Relaxed crystal structures

CaSn(BO3)2 (P-31c), relaxed in r2SCAN:
{"group": "P-31c", "cell": {"a": 4.864, "c": 10.802}, "sites": [["Ca", "2c", "1/3", "2/3", 0.25], ["Sn", "2b", 0, 0, 0], ["B", "4f", "2/3", "1/3", 0.1071], ["O", "12i", -0.0651, 0.3063, 0.1117]]}

CaSn(BO3)2 (R-3c), relaxed in r2SCAN:
{"group": "R-3c", "cell": {"a": 4.847, "c": 32.719}, "sites": [["Ca", "6a", 0, 0, 0.25], ["Sn", "6b", 0, 0, 0], ["B", "12c", 0, 0, 0.3692], ["O", "36f", 0.0643, -0.306, 0.0372]]}
